Relaxed structures from a DFT study of an O vacancy near the interface of amorphous HfO2 on amorphous In3GaZn2O8

They can include metastable forms and reference structures, such as a clean host or a free molecule. Learned potentials proposed many of the starting structures, and made any amorphous part.

A periodic cell (Ga10Hf40In30O159Zn20, charge +2), relaxed in r2SCAN:
259
Lattice="11 0 0 0 11 0 0 0 26.6804" pbc="T T T"
O 4.27 5.65 0.34
In 1.667 9.305 0.289
O 5.045 10.951 0.471
Ga 0.86 4.087 0.711
O 3.434 8.253 0.701
In 9.641 1.844 0.95
O 10.528 5.415 0.895
Zn 5.063 1.83 1.049
O 0.386 7.833 1.145
O 6.979 5.319 1.435
Zn 6.928 7.439 1.459
O 7.401 9.682 1.485
O 8.866 7.361 1.635
In 9.606 9.407 1.805
O 0.542 2.651 1.905
O 0.699 10.26 1.929
O 1.935 5.04 1.98
In 4.825 9.52 1.99
In 3.648 6.465 2.143
In 1.776 1.009 2.305
In 8.868 5.277 2.326
Zn 7.231 0.405 2.376
O 3.553 2.149 2.405
Ga 0.715 6.444 2.381
O 9.239 0.42 2.485
O 6.38 2.244 2.518
Zn 5.931 4.098 2.457
O 9.107 3.213 2.743
O 5.352 7.611 2.741
O 3.11 10.406 2.984
Zn 3.034 3.792 3.314
O 2.098 7.318 3.28
O 4.606 5.004 3.475
O 5.772 10.689 3.563
O 10.512 5.881 3.66
In 1.525 9.208 3.739
Zn 4.287 0.889 3.835
O 10.264 9.091 3.895
Zn 7.74 2.46 3.973
In 10.954 3.493 3.986
O 0.676 1.313 4.25
O 7.885 5.628 4.237
In 9.93 0.132 4.533
In 5.756 6.586 4.665
In 9.225 7.373 4.666
O 1.846 3.934 4.798
O 7.265 8.105 4.832
O 7.984 0.696 4.931
In 6.626 9.934 5.356
O 3.473 1.351 5.466
O 9.754 3.65 5.646
O 7.017 3.105 5.67
O 3.823 6.912 5.67
O 1.834 9.258 5.783
Ga 8.053 4.661 5.864
In 1.524 1.232 6.241
In 2.587 5.274 6.228
O 4.728 9.71 6.349
O 6.292 5.518 6.363
O 10.674 0.068 6.508
O 9.863 7.96 6.547
Ga 3.349 8.456 6.552
Ga 4.226 0.418 6.889
Zn 5.465 3.594 6.867
In 7.599 1.445 6.958
Zn 0.299 9.179 6.982
O 7.468 10.368 7.214
O 5.536 1.573 7.406
O 8.793 5.331 7.446
O 3.789 4.224 7.503
O 0.981 5.554 7.462
In 10.545 3.999 7.674
O 2.701 0.328 7.889
O 0.828 2.29 7.935
Ga 9.109 7.075 7.935
O 9.052 2.333 8.085
Zn 6.342 6.067 8.175
O 2.844 8.089 8.295
In 10.286 0.583 8.557
O 7.5 7.573 8.745
O 6.307 4.082 8.79
O 0.475 9.769 8.86
Zn 1.433 6.73 8.975
In 6.999 9.694 9.101
O 10.374 7.034 9.281
Zn 5.381 1.312 9.417
Zn 2.107 1.958 9.366
In 2.614 9.823 9.505
In 4.288 4.458 9.554
O 4.934 10.379 9.598
O 7.251 1.195 9.701
In 7.983 3.359 9.75
O 9.031 10.033 9.736
O 10.015 4.253 9.797
O 5.253 6.424 9.822
O 3.962 2.446 9.902
O 2.624 5.645 10.234
Ga 10.485 8.8 10.254
O 10.404 1.208 10.511
O 2.29 0.464 10.748
O 1.292 7.997 10.711
Ga 9.77 5.918 10.775
In 6.981 7.076 10.997
In 3.732 7.217 11.051
In 8.499 0.567 11.247
O 1.628 2.965 11.207
O 7.972 5.265 11.163
O 6.626 9.11 11.177
O 9.13 7.663 11.341
In 10.577 3.043 11.567
O 3.493 9.156 11.593
Ga 5.11 10.123 11.566
Zn 0.727 0.386 11.828
O 8.468 2.695 11.763
In 3.536 1.917 11.948
O 4.032 4.072 12.104
In 2.012 4.798 12.108
O 10.779 9.697 12.079
O 5.409 0.884 12.248
O 10.848 5.256 12.177
O 5.355 6.782 12.541
In 1.319 8.352 12.78
Zn 8.03 4.218 12.888
O 10.785 1.516 13.142
In 9.101 8.802 13.1
O 8.073 10.729 13.071
Ga 4.972 5.113 13.245
O 2.541 6.594 13.229
O 2.594 1.006 13.613
O 5.153 9.83 13.646
O 6.391 4.128 13.816
O 10.678 7.525 13.888
O 1.195 3.941 13.969
Zn 5.813 8.04 14.019
O 7.68 7.774 14.126
Hf 6.328 0.385 14.21
Zn 3.349 10.349 14.34
O 9.171 4.622 14.404
Hf 10.945 5.605 14.352
Zn 9.706 0.728 14.625
Hf 1.119 2.043 14.672
O 2.182 8.773 14.709
O 4.304 5.295 14.995
O 5.212 1.941 15.085
Hf 3.118 6.966 15.319
O 8.038 0.439 15.434
O 0.433 10.968 15.367
Zn 8.252 6.754 15.579
O 10.352 2.431 15.665
O 4.852 7.97 15.729
Hf 5.802 3.911 15.764
O 1.452 5.928 15.838
O 5.764 10.674 16.116
O 2.404 2.351 16.232
O 9.953 5.971 16.263
O 3.085 10.66 16.33
O 7.465 2.824 16.428
Hf 9.215 3.903 16.415
O 6.975 5.436 16.395
Hf 1.292 9.732 16.605
Hf 4.274 1.207 16.762
O 7.615 7.943 17.128
Hf 7.81 0.951 17.33
O 4.565 3.471 17.338
O 2.462 7.807 17.315
Hf 5.804 8.953 17.255
O 10.776 8.262 17.384
O 0.111 4.119 17.567
Hf 0.561 6.364 17.626
O 9.553 10.648 17.642
Hf 2.007 3.302 17.914
O 5.843 1.251 18.125
O 9.246 2.018 18.35
O 8.623 4.624 18.267
Hf 7.069 6.016 18.366
O 5.25 7.323 18.413
Hf 9.058 8.795 18.373
O 1.366 10.629 18.473
O 7.289 10.1 18.555
O 3.335 1.854 18.674
O 2.109 5.199 18.714
O 4.591 9.81 18.739
O 0.839 2.16 19.113
Hf 10.569 0.492 19.199
Hf 3.447 8.06 19.151
Hf 5.198 2.992 19.329
Hf 10.088 3.66 19.426
O 6.025 4.776 19.394
O 10.595 5.801 19.555
O 8.33 7.139 19.56
O 1.355 7.744 19.788
O 10.02 9.516 20.01
Hf 2.661 0.506 20.077
O 6.838 2.102 20.086
Hf 6.183 10.961 20.094
Hf 1.429 5.79 20.619
O 3.541 6.585 20.551
O 4.598 1.049 20.708
O 3.022 9.546 20.743
O 9.902 1.846 20.808
O 8.682 4.202 20.896
O 0.808 0.094 20.99
O 0.509 3.961 21.049
O 4.383 3.684 21.104
Hf 9.187 6.186 21.24
Hf 0.664 9.034 21.282
O 7.834 0.218 21.379
Hf 8.039 2.344 21.621
O 5.921 9.53 21.558
O 2.44 1.889 21.655
O 0.014 6.894 21.948
Hf 0.522 2.104 22.1
Hf 4.211 5.486 22.119
O 8.029 7.599 22.135
O 2.252 5.576 22.496
Hf 4.282 2.14 22.619
Hf 4.136 9.087 22.55
Hf 8.005 9.586 22.572
O 2.032 8.49 22.792
O 10.102 9.401 22.765
O 5.117 7.147 22.902
O 6.408 2.229 22.979
O 4.101 0.019 23.079
O 8.641 5.38 23.178
O 9.085 2.44 23.419
O 4.273 4.045 23.568
O 0.644 0.64 23.71
O 0.575 3.236 23.786
Hf 1.339 6.88 23.838
Hf 7.257 6.748 23.939
O 8.54 10.921 24.241
O 7.21 8.757 24.267
Hf 9.775 4.139 24.47
O 3.34 1.904 24.558
Hf 7.524 1.765 24.733
O 3.991 9.057 24.688
Hf 10.431 10.252 24.651
O 6.105 0.284 24.915
O 10.876 5.901 24.873
O 2.88 6.282 24.918
O 5.76 5.796 25.005
Hf 4.11 0.059 25.18
O 0.558 8.479 25.211
Hf 1.218 1.841 25.288
O 8.096 3.581 25.477
Hf 3.923 4.216 25.545
O 8.326 6.484 25.607
Hf 4.47 7.33 25.754
Hf 7.253 9.956 26.1
O 10.819 0.567 26.174
O 10.634 3.124 26.153
O 9.274 9.193 26.227
O 2.363 0.193 26.286
O 5.395 3.106 26.302
O 2.206 3.484 26.27
Zn 6.808 4.725 26.312
Hf 10.044 7.141 26.356
O 7.936 0.994 26.638
O 6.072 8.268 26.555

A periodic cell (Ga10Hf40In30O159Zn20), relaxed in r2SCAN:
259
Lattice="11 0 0 0 11 0 0 0 26.6804" pbc="T T T"
O 4.263 5.626 0.321
In 1.681 9.299 0.31
O 5.03 10.927 0.444
Ga 0.857 4.074 0.713
O 3.451 8.238 0.687
O 10.519 5.397 0.868
Zn 5.065 1.814 1.036
In 9.637 1.833 0.956
O 0.414 7.797 1.122
O 6.961 5.308 1.432
Zn 6.93 7.442 1.454
O 7.392 9.668 1.467
O 8.874 7.354 1.585
In 9.627 9.393 1.818
O 0.524 2.627 1.87
O 0.708 10.243 1.923
O 1.931 5.02 1.994
In 4.815 9.521 2.011
In 3.661 6.436 2.142
In 8.863 5.277 2.312
Zn 7.25 0.363 2.432
In 1.756 1.004 2.369
O 3.543 2.155 2.374
Ga 0.732 6.443 2.393
O 9.243 0.4 2.484
O 6.352 2.205 2.526
Zn 5.946 4.08 2.499
O 9.087 3.209 2.723
O 5.362 7.598 2.724
O 3.117 10.403 3.013
O 2.124 7.31 3.283
Zn 3.025 3.768 3.355
O 4.595 4.99 3.491
O 5.784 10.658 3.585
O 10.519 5.856 3.652
Zn 4.346 0.934 3.791
In 1.562 9.194 3.823
O 10.292 9.063 3.902
Zn 7.748 2.44 3.962
In 10.925 3.517 3.986
O 7.874 5.624 4.217
O 0.652 1.363 4.252
In 9.958 0.106 4.562
In 5.756 6.58 4.668
In 9.238 7.367 4.697
O 8.002 0.684 4.935
O 1.839 3.857 4.87
O 7.264 8.082 4.883
O 3.506 1.399 5.415
In 6.645 9.922 5.397
O 7.007 3.096 5.649
O 9.737 3.688 5.67
O 3.86 6.893 5.752
Ga 8.036 4.665 5.851
O 1.874 9.134 5.883
In 1.544 1.461 6.217
In 2.586 5.266 6.244
O 6.276 5.48 6.359
O 4.743 9.721 6.415
O 10.749 0.131 6.537
O 9.85 8.033 6.571
Ga 3.412 8.426 6.649
Ga 4.226 0.457 6.831
Zn 5.447 3.587 6.843
In 7.611 1.463 6.942
Zn 0.304 9.233 6.999
O 7.501 10.389 7.248
O 5.545 1.576 7.419
O 8.751 5.393 7.444
O 0.953 5.604 7.443
O 3.762 4.172 7.517
In 10.499 4.055 7.69
O 2.703 0.458 7.842
Ga 9.071 7.144 7.935
O 0.817 2.385 7.974
O 9.033 2.354 8.116
Zn 6.422 6.046 8.158
O 2.968 8.116 8.473
In 10.307 0.62 8.565
O 6.323 4.064 8.79
O 7.475 7.621 8.767
O 0.519 9.782 8.906
Zn 1.319 6.687 8.998
In 7.013 9.748 9.136
O 10.316 7.061 9.293
Zn 5.371 1.321 9.409
Zn 2.09 2.101 9.406
In 2.628 10.027 9.424
In 4.324 4.453 9.547
O 4.869 10.399 9.641
O 7.233 1.158 9.749
In 7.979 3.355 9.779
O 9.996 4.291 9.822
O 5.295 6.403 9.774
O 9.065 10.049 9.769
O 3.975 2.461 9.943
O 2.639 5.632 10.173
Ga 10.498 8.806 10.283
O 10.412 1.253 10.523
In 3.666 7.418 10.538
O 1.232 7.855 10.749
O 2.284 0.548 10.773
Ga 9.739 5.95 10.805
In 6.941 7.106 11.033
O 1.625 3.03 11.222
O 7.946 5.293 11.19
O 6.58 9.143 11.181
In 8.525 0.582 11.271
O 9.104 7.689 11.374
In 10.58 3.087 11.6
O 3.417 9.14 11.623
Ga 5.05 10.126 11.602
Zn 0.719 0.403 11.834
O 8.468 2.713 11.794
In 3.537 1.962 11.985
O 4.017 4.096 12.134
In 2.029 4.884 12.073
O 10.825 9.695 12.085
O 10.842 5.286 12.191
O 5.39 0.893 12.283
O 5.292 6.834 12.514
In 1.385 8.357 12.775
Zn 8.06 4.262 12.91
In 9.128 8.816 13.131
O 8.088 10.737 13.092
O 10.772 1.523 13.151
Ga 4.98 5.173 13.218
O 2.264 6.502 13.452
O 2.591 1.02 13.636
O 5.131 9.835 13.651
O 6.397 4.177 13.803
O 10.688 7.588 13.943
O 1.186 3.929 13.961
Zn 5.782 8.031 14
O 7.663 7.815 14.141
Hf 6.323 0.386 14.204
O 9.222 4.68 14.405
Hf 0.042 5.667 14.361
Zn 3.345 10.364 14.364
Zn 9.697 0.73 14.633
Hf 1.109 2.065 14.669
O 2.2 8.784 14.747
O 4.322 5.323 14.991
O 5.23 1.965 15.076
O 8.026 0.455 15.446
Hf 3.099 6.95 15.365
O 0.417 10.966 15.371
Zn 8.287 6.768 15.551
O 10.34 2.433 15.68
Hf 5.813 3.938 15.74
O 4.846 7.977 15.734
O 1.488 5.86 15.947
O 5.739 10.684 16.104
O 2.402 2.376 16.229
O 9.985 6.008 16.276
O 3.074 10.694 16.35
O 7.481 2.854 16.421
Hf 9.233 3.94 16.394
O 6.997 5.457 16.378
Hf 1.29 9.74 16.598
Hf 4.272 1.241 16.746
O 7.614 7.955 17.122
Hf 5.801 8.961 17.237
Hf 7.811 0.983 17.332
O 4.576 3.489 17.32
O 2.458 7.817 17.335
O 10.777 8.287 17.392
O 0.099 4.122 17.583
O 9.552 10.666 17.639
Hf 0.553 6.389 17.671
Hf 1.995 3.321 17.909
O 5.839 1.27 18.107
O 8.626 4.639 18.257
Hf 7.081 6.03 18.348
O 9.24 2.023 18.371
O 5.251 7.334 18.41
Hf 9.05 8.815 18.365
O 7.288 10.12 18.542
O 1.361 10.638 18.474
O 3.334 1.879 18.666
O 2.111 5.194 18.744
O 4.599 9.817 18.737
O 0.841 2.163 19.113
Hf 10.566 0.498 19.201
Hf 3.452 8.07 19.156
Hf 5.199 3.009 19.316
Hf 10.08 3.662 19.428
O 6.027 4.791 19.372
O 8.336 7.151 19.548
O 10.589 5.803 19.562
O 1.345 7.738 19.778
O 10.013 9.526 20.006
Hf 2.653 0.521 20.063
O 6.832 2.11 20.073
Hf 6.173 10.963 20.082
Hf 1.426 5.79 20.633
O 3.539 6.603 20.561
O 4.592 1.055 20.692
O 3.014 9.555 20.726
O 9.9 1.847 20.811
O 8.666 4.203 20.883
O 0.808 0.096 20.985
O 0.496 3.967 21.05
O 4.389 3.696 21.092
Hf 9.184 6.188 21.242
Hf 0.665 9.038 21.276
O 7.827 0.221 21.363
O 5.916 9.529 21.534
O 2.436 1.9 21.642
Hf 8.032 2.344 21.615
O 0.012 6.897 21.945
Hf 0.517 2.102 22.105
Hf 4.211 5.488 22.124
O 8.03 7.602 22.119
O 2.251 5.571 22.495
Hf 4.14 9.08 22.537
Hf 4.281 2.138 22.61
Hf 8.022 9.59 22.558
O 10.113 9.399 22.747
O 2.037 8.488 22.772
O 5.132 7.144 22.878
O 6.401 2.227 22.959
O 4.098 0.014 23.056
O 8.639 5.383 23.16
O 9.082 2.448 23.404
O 4.268 4.04 23.554
O 0.638 0.644 23.693
O 0.579 3.238 23.775
Hf 1.34 6.889 23.844
Hf 7.259 6.749 23.937
O 7.227 8.761 24.241
O 8.555 10.926 24.208
O 3.35 1.902 24.541
Hf 9.777 4.137 24.472
Hf 7.522 1.76 24.729
O 4.013 9.042 24.662
Hf 10.434 10.245 24.654
O 6.113 0.272 24.888
O 10.883 5.893 24.855
O 2.891 6.286 24.893
O 5.762 5.78 24.985
Hf 4.113 0.046 25.163
O 0.562 8.47 25.194
Hf 1.214 1.83 25.286
O 8.085 3.583 25.456
Hf 3.929 4.194 25.537
O 8.339 6.464 25.582
Hf 4.475 7.322 25.758
O 10.627 3.11 26.124
Hf 7.258 9.949 26.093
O 2.347 0.158 26.205
O 10.81 0.56 26.155
O 2.199 3.485 26.249
O 9.275 9.185 26.201
O 5.405 3.072 26.26
Zn 6.8 4.714 26.315
Hf 10.049 7.134 26.351
O 6.104 8.233 26.502
O 7.943 0.984 26.606

A periodic cell (Ga10Hf40In30O159Zn20), relaxed in r2SCAN:
259
Lattice="11 0 0 0 11 0 0 0 26.6804" pbc="T T T"
In 1.817 9.155 0.285
O 4.309 5.505 0.357
O 4.094 0.072 0.52
Ga 0.878 4.043 0.745
O 3.601 8.154 0.672
In 9.601 1.85 0.928
O 10.538 5.404 0.891
Zn 4.844 1.803 1.054
O 0.468 7.749 1.121
O 6.778 9.66 1.146
Zn 6.901 7.552 1.447
O 6.929 5.414 1.56
O 8.858 7.417 1.58
In 9.876 9.334 1.785
O 0.875 10.223 1.824
O 0.507 2.614 1.909
O 1.96 5 2.005
In 4.761 9.6 2.027
Zn 7.231 0.331 2.106
In 3.732 6.402 2.153
In 8.865 5.295 2.331
O 9.2 0.242 2.401
In 1.776 0.998 2.434
O 6.332 2.208 2.361
Ga 0.779 6.416 2.42
O 3.51 2.203 2.491
Zn 5.931 4.065 2.499
O 9.052 3.19 2.722
O 5.354 7.642 2.754
O 3.141 10.42 3.205
O 2.182 7.298 3.267
Zn 3.014 3.81 3.448
O 4.62 4.987 3.541
O 5.851 10.754 3.523
O 10.539 5.858 3.654
Zn 4.384 0.963 3.862
Zn 7.661 2.359 3.884
O 10.421 9.052 3.901
In 1.648 9.15 3.924
In 10.902 3.495 3.989
O 7.928 5.67 4.248
O 0.637 1.352 4.265
In 9.96 0.076 4.55
In 5.799 6.616 4.67
In 9.267 7.393 4.696
O 7.301 8.141 4.84
O 8.042 0.713 4.932
O 1.801 3.874 4.927
In 6.666 9.98 5.349
O 3.527 1.462 5.464
O 7.011 3.106 5.591
O 9.759 3.704 5.691
Ga 8.063 4.661 5.842
O 3.902 6.918 5.777
O 1.91 9.092 5.972
In 1.553 1.479 6.229
In 2.605 5.302 6.262
O 6.309 5.492 6.352
O 4.771 9.763 6.398
O 10.767 0.137 6.538
O 9.87 8.059 6.567
Ga 3.481 8.441 6.708
Zn 5.467 3.608 6.822
Ga 4.249 0.488 6.866
In 7.645 1.499 6.924
Zn 0.321 9.25 7.035
O 7.512 10.422 7.223
O 5.58 1.611 7.418
O 8.772 5.413 7.445
O 3.791 4.201 7.515
O 0.988 5.643 7.475
In 10.533 4.089 7.696
O 2.719 0.472 7.863
Ga 9.109 7.161 7.936
O 0.837 2.407 7.98
O 9.059 2.381 8.114
Zn 6.475 6.056 8.151
O 3.041 8.14 8.525
In 10.334 0.649 8.568
O 6.356 4.077 8.783
O 7.514 7.649 8.762
O 0.55 9.813 8.926
Zn 1.379 6.736 9.025
In 7.043 9.783 9.117
O 10.361 7.089 9.288
Zn 5.415 1.376 9.41
Zn 2.118 2.12 9.406
In 4.357 4.489 9.538
In 2.657 10.042 9.46
O 4.908 10.454 9.627
O 7.27 1.189 9.749
In 8.015 3.383 9.778
O 10.032 4.317 9.823
O 5.347 6.42 9.76
O 9.091 10.08 9.758
O 4.002 2.5 9.936
O 2.69 5.682 10.195
Ga 10.525 8.839 10.291
O 10.448 1.28 10.529
In 3.755 7.434 10.604
O 2.314 0.582 10.787
Ga 9.784 5.982 10.8
O 1.26 7.907 10.766
In 6.993 7.134 11.015
O 1.654 3.073 11.207
O 7.99 5.326 11.18
O 6.59 9.159 11.162
In 8.562 0.612 11.266
O 9.15 7.728 11.363
In 10.616 3.116 11.609
O 3.47 9.191 11.624
Ga 5.092 10.188 11.581
O 8.504 2.745 11.795
Zn 0.753 0.445 11.858
In 3.564 2.009 11.979
O 4.037 4.128 12.143
In 2.053 4.917 12.078
O 10.846 9.741 12.099
O 10.869 5.318 12.197
O 5.421 0.943 12.271
O 5.281 6.852 12.47
In 1.405 8.397 12.788
Zn 8.101 4.304 12.903
In 9.154 8.848 13.131
O 8.084 10.746 13.058
O 10.816 1.575 13.171
Ga 5.012 5.195 13.223
O 2.295 6.54 13.449
O 2.617 1.084 13.63
O 5.185 9.9 13.674
O 6.429 4.181 13.767
Zn 5.825 8.076 13.915
O 1.212 3.963 13.96
O 10.713 7.622 13.954
O 7.688 7.746 14.036
Hf 6.367 0.447 14.196
Zn 3.385 10.437 14.348
O 9.233 4.738 14.421
Hf 0.072 5.699 14.375
Zn 9.747 0.794 14.648
Hf 1.169 2.112 14.705
O 2.256 8.837 14.728
O 4.367 5.341 15.002
O 5.228 1.984 15.084
O 0.46 0.021 15.375
O 8.08 0.441 15.416
Hf 3.137 6.981 15.356
Zn 8.317 6.736 15.489
O 4.895 8.012 15.641
O 10.371 2.484 15.691
Hf 5.851 3.924 15.722
O 1.526 5.879 15.929
O 5.833 10.798 16.163
O 2.438 2.487 16.279
O 10.036 6.024 16.305
O 3.103 10.819 16.31
O 7.533 2.826 16.402
Hf 9.249 3.978 16.409
O 7.038 5.439 16.367
Hf 1.361 9.795 16.582
Hf 4.359 1.283 16.842
O 7.65 7.96 17.002
Hf 5.82 8.968 17.144
Hf 7.805 0.944 17.326
O 2.538 7.857 17.304
O 10.833 8.361 17.318
O 4.797 3.429 17.366
O 9.531 10.681 17.63
O 0.045 4.052 17.663
Hf 0.666 6.511 17.651
Hf 1.916 3.311 17.985
O 5.954 1.267 18.301
O 8.57 4.628 18.293
Hf 7.01 6.042 18.322
Hf 9.052 8.822 18.254
O 5.292 7.371 18.351
O 1.285 10.695 18.447
O 9.183 1.97 18.494
O 4.517 9.891 18.513
O 7.264 10.043 18.472
O 3.349 1.931 18.69
O 2.171 5.189 18.685
Hf 10.502 0.475 19.236
O 0.794 2.1 19.24
Hf 3.574 8.147 19.248
Hf 5.329 3.01 19.435
O 10.64 5.93 19.42
Hf 9.969 3.665 19.469
O 5.999 4.884 19.469
O 8.24 7.257 19.468
O 1.45 7.728 19.659
Hf 2.552 0.622 20.05
O 10.02 9.4 19.994
Hf 6 10.691 20.033
O 6.897 2.387 20.469
Hf 1.491 5.806 20.57
O 3.569 6.604 20.617
O 4.579 0.999 20.688
O 2.785 9.654 20.691
O 0.522 4.026 20.91
O 8.761 4.553 20.931
O 5.23 9.018 20.867
O 0.657 0.15 20.975
Hf 9.298 6.423 20.953
O 9.645 2.091 21.077
O 4.371 3.64 21.126
Hf 0.773 9.048 21.204
O 7.507 10.645 21.326
O 2.385 1.898 21.641
O 0.111 6.919 21.841
Hf 0.433 2.187 22.046
Hf 7.895 2.991 22.049
Hf 4.209 5.393 22.137
O 8.279 7.446 22.322
O 2.244 5.493 22.451
Hf 4.07 8.954 22.514
Hf 4.232 2.029 22.611
Hf 8.399 9.522 22.634
O 2.106 8.379 22.742
O 10.434 9.353 22.806
O 5.171 7.024 22.96
O 4.191 10.888 23.018
O 6.226 2.246 23.18
O 7.916 4.832 23.278
O 0.47 0.775 23.587
O 4.067 3.939 23.555
O 0.308 3.309 23.716
O 8.745 2.414 23.835
Hf 1.318 6.769 23.804
Hf 7.113 6.679 23.948
O 7.119 8.769 24.004
O 8.735 10.656 24.295
O 3.184 1.756 24.503
Hf 9.461 4.184 24.709
O 4.071 8.909 24.659
Hf 10.736 10.214 24.729
O 10.831 5.806 24.769
O 2.884 6.181 24.896
O 5.668 5.532 24.969
Hf 7.109 1.925 25.106
Hf 1.048 1.97 25.139
Hf 3.915 10.926 25.131
O 5.997 0.133 25.155
O 0.568 8.238 25.198
O 1.901 10.563 25.435
Hf 3.947 4.123 25.528
O 8.447 6.181 25.465
Hf 4.491 7.211 25.711
Hf 7.383 9.786 25.83
O 8.032 3.533 26.028
O 5.388 2.814 26.103
O 6.373 7.835 26.121
O 10.798 0.699 26.168
O 10.614 3.203 26.16
O 2.201 3.425 26.254
Hf 10.11 7.069 26.32
O 9.398 9.107 26.268
Zn 6.826 4.97 26.418
O 7.923 0.848 26.663
